Relaxed point defects in P2AsB3 (Cmc21)

Each is one defect in a periodic cell, named by the atoms that it adds and removes. Nearby atoms may have rearranged, and its site needn't be the most stable one. Unless it was free, the lattice is the bulk crystal's, which may come from another functional.

One P vacancy (As12B36P23, charge -3, atomic moments summing to 1 μB), relaxed in r2SCAN+rVV10:
71
Lattice="-9.7268 0 0 -4.8634 -8.4238 0 0 0 10.7585" pbc="T T T"
As -9.791 -6.573 0
As -4.832 -3.814 0.002
As -9.709 -0.905 0.006
P -3.244 -0.929 0
B -6.552 -6.518 1.973
B -11.429 -3.711 1.97
B -8.038 -3.706 1.978
B -6.561 -0.877 1.967
B -3.185 -0.905 1.984
B -9.747 -6.636 2.072
B -12.901 -6.515 2.058
B -4.849 -3.844 2.071
B -9.725 -1.001 2.073
P -11.401 -7.475 2.676
P -8.095 -7.493 2.674
As -4.824 -7.44 2.672
As -9.736 -4.667 2.686
P -6.487 -4.695 2.675
P -3.22 -4.737 2.666
P -8.085 -1.87 2.673
As -4.876 -1.867 2.692
P -1.629 -1.883 2.675
B -11.39 -7.535 4.67
B -8.034 -7.527 4.665
B -6.542 -4.716 4.663
B -3.168 -4.698 4.655
B -8.03 -1.906 4.661
B -1.678 -1.901 4.663
B -4.873 -7.408 4.756
B -9.726 -4.6 4.758
B -4.866 -1.798 4.769
As -9.72 -6.568 5.395
P -12.952 -6.539 5.367
P -6.5 -6.548 5.376
As -4.858 -3.759 5.396
P -11.361 -3.729 5.372
P -8.089 -3.732 5.373
As -9.722 -0.945 5.394
P -6.498 -0.928 5.38
P -3.232 -0.927 5.379
B -12.898 -6.517 7.335
B -6.551 -6.515 7.36
B -11.412 -3.701 7.353
B -8.037 -3.708 7.364
B -6.557 -0.9 7.36
B -3.186 -0.903 7.374
B -9.729 -6.63 7.462
B -4.862 -3.829 7.459
B -9.723 -1.005 7.463
P -11.357 -7.503 8.085
P -8.094 -7.492 8.086
As -4.857 -7.46 8.11
As -9.732 -4.665 8.084
P -6.489 -4.695 8.07
P -3.218 -4.687 8.078
P -8.088 -1.878 8.07
As -4.876 -1.862 8.105
P -1.627 -1.88 8.083
B -11.287 -7.612 9.96
B -3.17 -4.58 9.966
B -8.064 -7.511 10.074
B -4.952 -7.439 10.1
B -6.546 -4.724 10.058
B -8.038 -1.907 10.056
B -1.669 -1.909 10.073
B -9.735 -4.599 10.155
B -4.888 -1.819 10.18
P -6.492 -6.554 10.746
P -11.384 -3.752 10.743
P -6.509 -0.896 10.733
P -8.096 -3.731 10.751

One P vacancy (As12B36P23, charge -1, atomic moments summing to 0.9 μB), loosely relaxed in r2SCAN+rVV10:
71
Lattice="-9.7268 0 0 -4.8634 -8.4238 0 0 0 10.7585" pbc="T T T"
As -9.767 -6.562 0.003
P -6.48 -6.53 0.003
As -4.842 -3.782 0.002
As -9.695 -0.919 0.016
B -6.557 -6.513 1.98
B -11.423 -3.712 1.97
B -8.045 -3.71 1.977
B -6.556 -0.892 1.969
B -3.183 -0.905 1.979
B -9.737 -6.633 2.07
B -12.923 -6.528 2.122
B -4.859 -3.834 2.069
B -9.726 -1.014 2.077
P -11.373 -7.496 2.677
P -8.095 -7.496 2.676
As -4.868 -7.471 2.697
As -9.734 -4.666 2.693
P -6.495 -4.692 2.68
P -3.226 -4.703 2.674
P -8.088 -1.878 2.678
As -4.87 -1.863 2.691
P -1.633 -1.886 2.677
B -11.401 -7.528 4.672
B -8.036 -7.526 4.664
B -6.547 -4.713 4.666
B -3.174 -4.711 4.667
B -8.036 -1.91 4.664
B -1.681 -1.902 4.665
B -4.872 -7.41 4.776
B -9.728 -4.6 4.761
B -4.865 -1.794 4.762
As -9.72 -6.567 5.388
P -12.956 -6.54 5.376
P -6.503 -6.543 5.376
As -4.863 -3.758 5.387
P -11.364 -3.732 5.366
P -8.095 -3.733 5.372
As -9.724 -0.95 5.395
P -6.5 -0.931 5.371
P -3.232 -0.925 5.374
B -11.416 -3.701 7.348
B -12.9 -6.514 7.355
B -6.55 -6.512 7.363
B -4.866 -3.824 7.449
B -8.049 -3.711 7.361
B -6.555 -0.902 7.351
B -3.183 -0.904 7.364
B -9.725 -6.63 7.453
B -9.723 -1.008 7.466
P -11.354 -7.509 8.068
P -8.088 -7.496 8.069
As -4.853 -7.458 8.102
As -9.736 -4.665 8.079
P -6.497 -4.689 8.065
P -3.229 -4.678 8.065
P -8.088 -1.879 8.064
As -4.871 -1.86 8.087
P -1.631 -1.882 8.07
B -11.285 -7.609 9.965
B -3.189 -4.589 9.969
B -8.033 -1.907 10.048
B -8.038 -7.522 10.053
B -4.902 -7.424 10.132
B -6.546 -4.708 10.051
B -9.729 -4.598 10.148
B -1.682 -1.91 10.053
B -4.876 -1.809 10.16
P -11.377 -3.764 10.747
P -6.5 -0.912 10.739
P -8.095 -3.731 10.75
P -3.236 -0.928 10.754

One P vacancy (As12B36P23, charge -2, atomic moments summing to 0.4 μB), loosely relaxed in r2SCAN+rVV10:
71
Lattice="-9.7268 0 0 -4.8634 -8.4238 0 0 0 10.7585" pbc="T T T"
As -9.779 -6.563 0.014
As -4.844 -3.794 0.013
As -9.703 -0.909 0.011
P -3.243 -0.931 -0.001
B -12.897 -6.521 2.042
B -6.547 -6.519 1.976
B -11.428 -3.712 1.978
B -8.04 -3.709 1.983
B -6.555 -0.879 1.978
B -3.183 -0.907 1.984
B -9.742 -6.638 2.08
B -4.844 -3.843 2.08
B -9.725 -1.001 2.075
P -11.399 -7.475 2.678
P -8.09 -7.494 2.675
As -4.82 -7.442 2.672
As -9.734 -4.667 2.693
P -6.487 -4.696 2.676
P -3.217 -4.744 2.668
P -8.087 -1.872 2.674
As -4.872 -1.866 2.697
P -1.628 -1.883 2.677
B -11.389 -7.535 4.67
B -8.035 -7.527 4.665
B -6.542 -4.713 4.663
B -3.169 -4.702 4.66
B -8.031 -1.907 4.661
B -1.679 -1.902 4.665
B -4.871 -7.409 4.757
B -9.727 -4.599 4.763
B -4.867 -1.798 4.771
As -9.72 -6.568 5.395
P -12.95 -6.541 5.367
P -6.498 -6.546 5.369
As -4.857 -3.761 5.395
P -11.363 -3.73 5.373
P -8.091 -3.732 5.371
As -9.722 -0.945 5.386
P -6.498 -0.928 5.379
P -3.232 -0.927 5.374
B -12.905 -6.516 7.347
B -6.557 -6.511 7.353
B -11.415 -3.698 7.354
B -8.045 -3.711 7.361
B -6.556 -0.903 7.359
B -3.186 -0.903 7.366
B -9.726 -6.631 7.461
B -4.867 -3.827 7.457
B -9.726 -1.011 7.455
P -11.359 -7.506 8.075
P -8.09 -7.495 8.077
As -4.865 -7.463 8.088
As -9.734 -4.665 8.085
P -6.497 -4.693 8.067
P -3.227 -4.682 8.073
P -8.092 -1.879 8.065
As -4.873 -1.862 8.098
P -1.632 -1.879 8.077
B -11.284 -7.61 9.97
B -3.184 -4.575 9.971
B -8.057 -7.521 10.061
B -4.938 -7.433 10.094
B -6.549 -4.715 10.054
B -8.04 -1.906 10.051
B -1.679 -1.909 10.062
B -9.733 -4.597 10.154
B -4.884 -1.815 10.173
P -6.507 -0.91 10.747
P -6.49 -6.542 10.753
P -11.377 -3.758 10.756
P -8.096 -3.729 10.756

One As vacancy (As11B36P24, charge -1, atomic moments summing to 0.9 μB), relaxed in r2SCAN+rVV10:
71
Lattice="-9.7268 0 0 -4.8634 -8.4238 0 0 0 10.7585" pbc="T T T"
As -9.721 -6.573 0.018
P -12.964 -6.545 0.023
P -6.507 -6.536 0.012
As -4.858 -3.761 0.014
P -11.363 -3.733 0
P -8.09 -3.73 0.001
As -9.721 -0.947 0.035
B -6.693 -6.439 1.909
B -12.838 -6.485 1.96
B -11.424 -3.717 1.983
B -8.026 -3.711 1.992
B -9.721 -1.153 2.024
B -6.559 -0.905 1.979
B -3.179 -0.91 1.981
B -9.728 -6.646 2.086
B -4.868 -3.833 2.081
P -11.399 -7.514 2.693
P -8.056 -7.508 2.679
As -9.728 -4.669 2.697
P -6.493 -4.719 2.678
P -3.26 -4.726 2.698
P -8.1 -1.878 2.676
As -4.868 -1.863 2.695
P -1.621 -1.861 2.682
B -11.411 -7.521 4.672
B -8.026 -7.53 4.66
B -6.543 -4.718 4.661
B -3.172 -4.722 4.67
B -8.036 -1.913 4.658
B -1.679 -1.901 4.662
B -9.728 -4.602 4.766
B -4.863 -1.791 4.765
B -4.85 -7.395 4.859
P -6.484 -6.549 5.348
As -9.718 -6.571 5.385
P -12.962 -6.544 5.367
As -4.86 -3.761 5.386
P -11.364 -3.733 5.366
P -8.093 -3.736 5.367
As -9.719 -0.932 5.35
P -6.504 -0.928 5.368
P -3.226 -0.926 5.37
B -12.9 -6.516 7.365
B -6.555 -6.51 7.352
B -11.416 -3.703 7.355
B -8.043 -3.711 7.354
B -9.723 -1.014 7.444
B -6.553 -0.897 7.356
B -3.18 -0.904 7.357
B -9.724 -6.634 7.456
B -4.861 -3.825 7.455
P -11.357 -7.499 8.069
P -8.086 -7.496 8.059
As -4.866 -7.469 8.088
As -9.729 -4.665 8.081
P -6.496 -4.69 8.061
P -3.222 -4.688 8.065
P -8.09 -1.88 8.057
As -4.866 -1.858 8.081
P -1.627 -1.88 8.059
B -8.032 -7.528 10.044
B -6.543 -4.711 10.045
B -8.039 -1.908 10.044
B -1.677 -1.9 10.047
B -11.413 -7.521 10.057
B -3.172 -4.721 10.053
B -4.871 -7.408 10.162
B -9.726 -4.601 10.153
B -4.862 -1.79 10.152
P -6.504 -0.929 10.753
P -3.225 -0.925 10.754

One As vacancy (As11B36P24, charge -2, atomic moments summing to 0.5 μB), relaxed in r2SCAN+rVV10:
71
Lattice="-9.7268 0 0 -4.8634 -8.4238 0 0 0 10.7585" pbc="T T T"
As -9.722 -6.573 0.027
P -12.952 -6.54 0.007
P -6.5 -6.543 0.02
As -4.856 -3.763 0.017
P -11.364 -3.733 0.007
P -8.087 -3.73 0.012
As -9.721 -0.94 0.045
P -6.502 -0.925 0
P -3.226 -0.925 0
B -12.777 -6.456 1.908
B -6.682 -6.447 1.921
B -11.426 -3.706 1.993
B -8.023 -3.708 2.004
B -9.723 -1.146 2.037
B -6.558 -0.9 1.985
B -3.175 -0.908 1.987
B -9.72 -6.656 2.1
B -4.863 -3.839 2.087
P -11.394 -7.505 2.688
P -8.049 -7.505 2.687
As -9.728 -4.671 2.704
P -6.488 -4.725 2.686
P -3.247 -4.729 2.691
P -8.101 -1.872 2.684
As -4.867 -1.863 2.701
P -1.617 -1.859 2.691
B -11.427 -7.519 4.668
B -8.023 -7.525 4.666
B -6.549 -4.729 4.669
B -3.175 -4.735 4.666
B -8.048 -1.909 4.668
B -1.676 -1.901 4.671
B -4.871 -7.401 4.76
B -9.728 -4.605 4.774
B -4.868 -1.793 4.772
P -13.011 -6.568 5.339
P -6.456 -6.57 5.34
As -9.725 -0.895 5.346
As -9.724 -6.577 5.386
As -4.864 -3.768 5.384
P -11.369 -3.736 5.366
P -8.093 -3.735 5.376
P -6.512 -0.927 5.369
P -3.227 -0.925 5.371
B -12.901 -6.514 7.342
B -6.567 -6.508 7.341
B -11.418 -3.703 7.356
B -8.043 -3.709 7.365
B -9.727 -1.022 7.441
B -6.56 -0.897 7.357
B -3.18 -0.903 7.359
B -9.727 -6.637 7.457
B -4.864 -3.829 7.455
P -11.364 -7.496 8.062
P -8.086 -7.494 8.064
As -4.869 -7.469 8.075
As -9.731 -4.667 8.085
P -6.499 -4.696 8.067
P -3.222 -4.692 8.059
P -8.097 -1.878 8.066
As -4.869 -1.859 8.08
P -1.627 -1.881 8.064
B -11.409 -7.521 10.047
B -8.032 -7.528 10.049
B -3.169 -4.717 10.043
B -4.863 -7.404 10.15
B -6.542 -4.714 10.052
B -8.037 -1.906 10.054
B -1.676 -1.9 10.054
B -9.724 -4.6 10.161
B -4.864 -1.791 10.153

One As vacancy (As11B36P24, charge -4, atomic moments summing to 0.5 μB), relaxed in r2SCAN+rVV10:
71
Lattice="-9.7268 0 0 -4.8634 -8.4238 0 0 0 10.7585" pbc="T T T"
P -12.96 -6.546 0.021
P -6.509 -6.541 0.039
As -4.863 -3.774 0.025
P -11.364 -3.724 0.026
P -8.085 -3.732 0.03
P -6.506 -0.928 0.003
P -3.22 -0.921 0.004
As -9.713 -6.574 0.051
As -9.722 -0.928 0.07
B -12.777 -6.456 1.901
B -6.736 -6.426 1.883
B -11.441 -3.7 2.011
B -8.004 -3.702 2.021
B -9.721 -1.141 2.035
B -6.562 -0.903 1.991
B -3.167 -0.904 1.991
B -9.726 -6.677 2.13
B -4.868 -3.853 2.099
P -11.411 -7.507 2.68
P -8.045 -7.488 2.667
P -6.493 -4.753 2.664
As -9.725 -4.673 2.703
P -3.25 -4.746 2.682
P -8.121 -1.862 2.668
As -4.863 -1.869 2.688
P -1.594 -1.853 2.672
B -11.431 -7.52 4.663
B -8.012 -7.531 4.653
B -6.544 -4.735 4.652
B -3.17 -4.739 4.66
B -8.046 -1.907 4.655
B -1.673 -1.9 4.657
B -4.861 -7.398 4.784
B -9.726 -4.602 4.772
B -4.868 -1.793 4.761
P -13.009 -6.567 5.347
P -6.449 -6.571 5.332
As -9.721 -0.892 5.341
As -9.717 -6.579 5.38
As -4.865 -3.77 5.376
P -11.367 -3.734 5.364
P -8.087 -3.737 5.37
P -6.514 -0.93 5.363
P -3.221 -0.926 5.36
B -12.894 -6.506 7.343
B -6.571 -6.507 7.331
B -3.177 -0.904 7.348
B -4.863 -3.827 7.449
B -11.419 -3.701 7.355
B -8.038 -3.709 7.36
B -9.728 -1.024 7.437
B -6.564 -0.896 7.352
B -9.725 -6.64 7.454
P -11.363 -7.497 8.072
P -8.085 -7.5 8.065
As -4.868 -7.467 8.079
As -9.73 -4.668 8.095
P -6.496 -4.693 8.067
P -3.221 -4.687 8.071
P -8.097 -1.876 8.07
As -4.868 -1.858 8.087
P -1.627 -1.878 8.069
B -8.026 -7.53 10.047
B -6.545 -4.719 10.048
B -11.415 -7.52 10.056
B -4.866 -7.396 10.127
B -3.168 -4.722 10.054
B -8.042 -1.905 10.059
B -1.671 -1.889 10.059
B -9.725 -4.596 10.177
B -4.862 -1.794 10.163

One B vacancy (As12B35P24, charge -3), loosely relaxed in r2SCAN+rVV10:
71
Lattice="-9.7268 0 0 -4.8634 -8.4238 0 0 0 10.7585" pbc="T T T"
As -9.722 -6.571 0.01
As -4.86 -3.765 0.013
As -9.725 -0.946 0.018
B -12.928 -6.53 1.967
B -6.534 -6.53 1.962
B -11.42 -3.701 1.979
B -8.039 -3.707 1.983
B -6.563 -0.896 1.984
B -3.181 -0.906 1.985
B -9.726 -6.641 2.082
B -4.862 -3.832 2.085
B -9.731 -0.985 2.07
P -11.375 -7.492 2.69
P -8.075 -7.494 2.687
As -9.729 -4.666 2.699
P -6.497 -4.712 2.691
P -3.22 -4.703 2.688
P -8.108 -1.872 2.694
As -4.873 -1.859 2.708
P -1.621 -1.876 2.692
As -4.867 -7.459 2.829
B -11.419 -7.502 4.685
B -8.027 -7.507 4.682
B -6.56 -4.752 4.687
B -3.14 -4.731 4.683
B -8.075 -1.908 4.687
B -1.66 -1.905 4.683
B -9.723 -4.605 4.772
B -4.876 -1.794 4.784
As -9.718 -6.587 5.366
P -6.455 -6.584 5.359
P -12.981 -6.547 5.371
As -4.858 -3.78 5.371
P -11.361 -3.719 5.354
P -8.085 -3.727 5.356
P -6.526 -0.921 5.359
P -3.226 -0.926 5.359
As -9.742 -0.824 5.358
B -12.888 -6.512 7.337
B -6.567 -6.513 7.33
B -11.419 -3.704 7.342
B -8.036 -3.711 7.342
B -6.563 -0.895 7.349
B -9.722 -6.642 7.439
B -4.859 -3.835 7.445
B -9.728 -1.035 7.433
B -3.178 -0.907 7.35
P -8.083 -7.497 8.049
P -6.497 -4.701 8.049
P -8.101 -1.881 8.048
P -11.36 -7.494 8.056
As -4.866 -7.479 8.074
As -9.727 -4.668 8.059
P -3.218 -4.698 8.051
As -4.871 -1.863 8.068
P -1.623 -1.885 8.052
B -11.408 -7.522 10.04
B -8.034 -7.532 10.035
B -6.546 -4.718 10.037
B -3.171 -4.722 10.038
B -8.037 -1.912 10.035
B -1.684 -1.905 10.039
B -4.864 -7.411 10.13
B -9.727 -4.601 10.136
B -4.868 -1.794 10.145
P -11.366 -3.735 10.749
P -6.497 -6.55 10.751
P -12.962 -6.546 10.755
P -8.091 -3.733 10.75
P -6.506 -0.928 10.752
P -3.231 -0.928 10.754

One B vacancy (As12B35P24, charge -2, atomic moments summing to 0.6 μB), loosely relaxed in r2SCAN+rVV10:
71
Lattice="-9.7268 0 0 -4.8634 -8.4238 0 0 0 10.7585" pbc="T T T"
As -9.722 -6.573 0.008
As -4.862 -3.763 0.014
As -9.724 -0.949 0.012
B -12.928 -6.532 1.96
B -6.535 -6.526 1.958
B -11.422 -3.705 1.978
B -8.045 -3.71 1.984
B -6.563 -0.901 1.984
B -3.181 -0.907 1.982
B -9.727 -6.641 2.08
B -4.869 -3.831 2.084
B -9.728 -0.988 2.066
P -11.377 -7.497 2.68
P -8.075 -7.495 2.678
As -9.734 -4.668 2.699
P -6.503 -4.709 2.688
P -3.229 -4.706 2.677
P -8.107 -1.877 2.69
As -4.871 -1.859 2.703
P -1.622 -1.877 2.683
As -4.874 -7.462 2.805
B -11.43 -7.529 4.666
B -8.007 -7.516 4.669
B -6.572 -4.728 4.681
B -3.185 -4.735 4.665
B -8.063 -1.919 4.681
B -1.661 -1.899 4.671
B -9.73 -4.606 4.769
B -4.861 -1.788 4.773
As -9.716 -6.579 5.374
P -12.942 -6.541 5.396
P -6.464 -6.537 5.376
As -4.87 -3.763 5.377
P -11.363 -3.728 5.363
P -8.094 -3.725 5.364
As -9.703 -0.855 5.372
P -6.512 -0.936 5.364
P -3.214 -0.921 5.364
B -6.568 -6.5 7.339
B -11.417 -3.706 7.346
B -8.042 -3.712 7.349
B -9.723 -6.636 7.442
B -12.894 -6.516 7.352
B -4.863 -3.828 7.447
B -9.718 -1.038 7.437
B -6.556 -0.9 7.352
B -3.173 -0.904 7.351
P -11.357 -7.502 8.058
P -8.085 -7.495 8.052
As -4.872 -7.479 8.071
As -9.729 -4.668 8.071
P -6.499 -4.694 8.058
P -3.223 -4.691 8.054
P -8.094 -1.884 8.057
As -4.864 -1.86 8.072
P -1.622 -1.884 8.052
B -11.408 -7.526 10.042
B -8.036 -7.532 10.036
B -6.547 -4.714 10.042
B -3.174 -4.722 10.039
B -8.035 -1.914 10.041
B -1.683 -1.905 10.039
B -4.866 -7.412 10.128
B -9.729 -4.601 10.144
B -4.865 -1.794 10.146
P -12.961 -6.547 10.746
P -6.499 -6.547 10.746
P -11.369 -3.734 10.747
P -8.093 -3.733 10.754
P -6.504 -0.931 10.753
P -3.23 -0.928 10.752

One interstitial P atom (As12B36P25, charge +1), loosely relaxed in r2SCAN+rVV10:
73
Lattice="-9.7268 0 0 -4.8634 -8.4238 0 0 0 10.7585" pbc="T T T"
As -9.659 -6.548 0.008
As -4.871 -3.756 0.008
P -13.198 -7.599 0.32
P -12.154 -5.846 0.262
B -6.579 -6.5 1.969
B -11.431 -3.672 1.961
B -8.054 -3.702 1.966
B -6.549 -0.902 1.977
B -3.19 -0.894 1.972
B -9.722 -6.624 2.077
B -12.867 -6.525 2.051
B -4.88 -3.82 2.07
B -9.751 -1.021 2.059
P -11.322 -7.518 2.724
P -8.095 -7.49 2.683
As -4.926 -7.474 2.716
As -9.745 -4.652 2.68
P -6.512 -4.681 2.677
P -3.244 -4.644 2.701
P -8.098 -1.872 2.666
As -4.866 -1.854 2.701
P -1.65 -1.866 2.69
B -11.403 -7.519 4.693
B -8.043 -7.518 4.665
B -6.555 -4.703 4.658
B -3.183 -4.703 4.679
B -8.044 -1.901 4.653
B -1.695 -1.892 4.667
B -4.877 -7.402 4.784
B -9.737 -4.59 4.751
B -4.872 -1.784 4.765
As -9.726 -6.553 5.389
P -12.963 -6.534 5.372
P -6.514 -6.53 5.366
P -11.369 -3.723 5.357
P -8.103 -3.724 5.356
As -4.874 -3.748 5.382
As -9.73 -0.949 5.378
P -6.509 -0.924 5.371
P -3.243 -0.914 5.365
B -6.568 -6.503 7.345
B -11.419 -3.692 7.33
B -8.048 -3.707 7.339
B -3.194 -0.891 7.34
B -12.924 -6.502 7.369
B -4.877 -3.807 7.442
B -9.732 -1.011 7.44
B -6.567 -0.89 7.358
B -9.735 -6.617 7.458
P -8.096 -7.489 8.047
P -6.5 -4.686 8.049
P -3.232 -4.659 8.023
P -8.097 -1.881 8.045
P -1.649 -1.87 8.026
P -11.379 -7.481 8.052
As -4.883 -7.471 8.054
As -9.733 -4.649 8.059
As -4.876 -1.846 8.065
B -11.358 -7.549 10.029
B -8.031 -7.529 10.019
B -6.536 -4.723 10.031
B -3.163 -4.526 9.959
B -8.042 -1.926 10.023
B -1.749 -1.89 9.983
B -5.032 -7.53 10.08
B -9.714 -4.56 10.121
B -4.865 -1.798 10.128
P -6.53 -6.547 10.746
P -8.077 -3.735 10.741
P -11.34 -3.617 10.719
As -9.828 -1.077 10.73
P -3.253 -0.917 10.743
P -6.481 -0.963 10.757

One interstitial P atom (As12B36P25, charge +3), loosely relaxed in r2SCAN+rVV10:
73
Lattice="-9.7268 0 0 -4.8634 -8.4238 0 0 0 10.7585" pbc="T T T"
As -9.724 -6.569 0.012
As -4.866 -3.77 0.02
P -11.355 -3.742 0
As -9.713 -0.946 0.014
P -6.516 -0.919 0.007
P -3.226 -0.914 0.006
B -12.908 -6.529 1.976
B -6.549 -6.518 1.965
B -11.413 -3.71 1.979
B -8.046 -3.705 1.97
B -6.562 -0.894 1.986
B -3.179 -0.903 1.987
B -9.729 -6.636 2.071
B -4.864 -3.83 2.084
B -9.722 -1.014 2.079
P -11.359 -7.498 2.676
P -8.087 -7.489 2.657
As -4.868 -7.473 2.685
As -9.722 -4.672 2.674
P -6.51 -4.698 2.658
P -3.222 -4.699 2.658
P -8.09 -1.883 2.674
As -4.871 -1.857 2.674
P -1.628 -1.885 2.663
B -8.037 -7.479 4.631
B -6.614 -4.751 4.628
B -3.169 -4.747 4.64
B -1.658 -1.894 4.648
B -11.408 -7.519 4.653
B -4.87 -7.407 4.747
B -9.688 -4.625 4.736
B -8.04 -1.916 4.652
B -4.889 -1.778 4.744
P -11.317 -3.767 5.299
As -4.925 -3.802 5.282
P -6.519 -0.922 5.348
P -3.232 -0.873 5.288
P -12.962 -6.559 5.352
As -9.729 -6.571 5.373
P -6.503 -6.548 5.354
P -8.1 -3.732 5.359
As -9.712 -0.942 5.367
P -3.269 -2.773 6.765
B -12.912 -6.564 7.326
B -6.541 -6.513 7.335
B -8.034 -3.699 7.338
B -6.605 -0.871 7.314
B -3.16 -0.85 7.346
B -9.731 -6.636 7.435
B -4.86 -3.85 7.438
B -11.371 -3.741 7.365
B -9.693 -0.994 7.422
P -11.356 -7.494 8.071
As -4.87 -7.472 8.08
P -8.081 -7.445 8.08
P -3.213 -4.803 8.123
As -9.674 -4.686 8.108
P -6.526 -4.703 8.074
P -8.094 -1.879 8.062
P -1.539 -1.836 8.133
As -4.985 -1.785 8.17
B -8.037 -1.909 10.043
B -11.406 -7.52 10.051
B -8.036 -7.518 10.052
B -4.865 -7.41 10.142
B -6.548 -4.714 10.052
B -3.169 -4.725 10.087
B -1.682 -1.906 10.09
B -9.72 -4.604 10.16
B -4.864 -1.792 10.214
P -6.495 -6.544 10.747
P -12.958 -6.558 10.756
P -8.091 -3.727 10.751

One interstitial P atom (As12B36P25, charge -1), loosely relaxed in r2SCAN+rVV10:
73
Lattice="-9.7268 0 0 -4.8634 -8.4238 0 0 0 10.7585" pbc="T T T"
As -9.742 -6.585 0
P -11.402 -3.774 0.047
As -4.893 -3.784 0.018
As -9.775 -0.979 0.038
P -3.287 -0.944 0.044
B -12.891 -6.504 1.956
B -6.58 -6.509 1.952
B -11.42 -3.703 2.017
B -8.052 -3.725 1.952
B -6.555 -0.895 1.953
B -3.191 -0.908 2.014
B -9.73 -6.634 2.072
B -4.87 -3.836 2.084
B -9.723 -1.007 2.115
As -4.864 -7.421 2.628
P -8.067 -1.9 2.637
P -11.358 -7.498 2.674
P -8.098 -7.503 2.691
As -9.735 -4.663 2.712
P -6.509 -4.698 2.686
P -3.221 -4.68 2.7
As -4.878 -1.869 2.701
P -1.627 -1.871 2.744
B -7.878 -1.951 4.548
B -4.752 -7.123 4.59
B -8.03 -7.56 4.67
B -11.358 -7.488 4.656
B -6.567 -4.738 4.675
B -3.135 -4.647 4.673
B -1.82 -1.975 4.712
B -4.884 -1.832 4.75
B -9.731 -4.563 4.782
P -12.886 -6.409 5.34
P -6.423 -0.945 5.35
As -8.825 -0.403 5.325
P -6.464 -6.601 5.363
As -9.685 -6.543 5.384
As -4.88 -3.78 5.389
P -11.381 -3.721 5.408
P -8.102 -3.702 5.367
P -3.337 -0.978 5.377
P -1.01 -0.844 5.964
B -6.564 -6.555 7.347
B -12.945 -6.543 7.334
B -6.618 -0.927 7.324
B -9.747 -6.658 7.448
B -11.471 -3.744 7.395
B -8.08 -3.732 7.352
B -3.249 -0.952 7.382
B -4.896 -3.851 7.462
B -9.91 -1.136 7.651
P -11.392 -7.524 8.027
P -8.114 -7.535 8.05
As -4.9 -7.518 8.109
As -9.767 -4.693 8.079
P -6.528 -4.721 8.05
P -3.267 -4.728 8.077
P -8.162 -1.911 8.054
As -4.945 -1.888 8.098
P -1.769 -1.978 8.234
B -8.059 -7.559 10.04
B -11.432 -7.537 10.02
B -6.578 -4.732 10.032
B -8.076 -1.931 10.045
B -3.204 -4.74 10.057
B -9.762 -4.615 10.148
B -4.893 -7.423 10.17
B -1.776 -1.962 10.164
B -4.909 -1.818 10.163
P -12.974 -6.559 10.744
P -6.537 -6.556 10.738
P -8.122 -3.757 10.739
P -6.538 -0.938 10.738

One interstitial P atom (As12B36P25, charge -3), loosely relaxed in r2SCAN+rVV10:
73
Lattice="-9.7268 0 0 -4.8634 -8.4238 0 0 0 10.7585" pbc="T T T"
As -4.848 -3.729 0.023
P -6.561 -0.869 0.106
B -6.544 -6.506 1.929
B -11.406 -3.702 1.918
B -8.029 -3.699 1.938
B -9.714 -6.637 2.042
B -12.889 -6.508 1.96
B -6.594 -0.863 2.043
B -3.162 -0.898 1.952
B -4.85 -3.832 2.085
B -9.721 -1.007 2.061
P -8.063 -7.489 2.644
P -6.498 -4.703 2.647
P -11.347 -7.483 2.701
As -4.856 -7.463 2.683
As -9.712 -4.665 2.66
P -3.196 -4.688 2.653
P -8.096 -1.885 2.694
P -1.614 -1.884 2.651
As -4.858 -1.842 2.709
B -7.99 -7.524 4.603
B -6.559 -4.749 4.608
B -3.132 -4.742 4.624
B -1.649 -1.919 4.622
B -11.381 -7.534 4.673
B -9.715 -4.604 4.737
B -8.013 -1.926 4.665
B -4.837 -7.406 4.759
B -4.813 -1.804 4.794
P -6.487 -6.545 5.35
As -4.852 -3.836 5.299
P -11.357 -3.738 5.346
P -8.079 -3.745 5.349
P -3.164 -0.899 5.307
P -12.923 -6.552 5.374
As -9.692 -6.579 5.368
As -9.703 -0.953 5.372
P -6.47 -0.948 5.387
B -2.945 -0.833 7.217
B -12.847 -6.58 7.348
B -6.564 -6.516 7.334
B -4.766 -4.15 7.251
B -11.391 -3.716 7.313
B -8.008 -3.701 7.333
B -6.67 -0.839 7.325
B -9.696 -6.68 7.444
B -9.694 -0.997 7.425
P -3.765 -2.459 7.735
P -8.051 -7.544 8.029
As -4.843 -7.476 8.038
P -3.16 -4.81 8.004
As -9.684 -4.688 8.026
P -6.45 -4.692 8.012
P -1.518 -1.859 8.019
P -8.134 -1.848 8.024
P -11.338 -7.523 8.05
As -5.645 -2.047 8.528
B -11.412 -7.507 10.049
B -8.016 -7.521 10.007
B -6.52 -4.699 10.003
B -3.172 -4.71 9.994
B -8.042 -1.891 10.023
B -1.69 -1.887 9.983
B -4.853 -7.404 10.118
B -9.712 -4.59 10.096
B -4.939 -1.687 10.357
As -9.718 -6.554 10.73
P -12.957 -6.517 10.734
P -6.488 -6.53 10.707
P -11.362 -3.723 10.676
P -8.083 -3.721 10.703
As -9.74 -0.947 10.749
P -3.237 -0.906 10.72
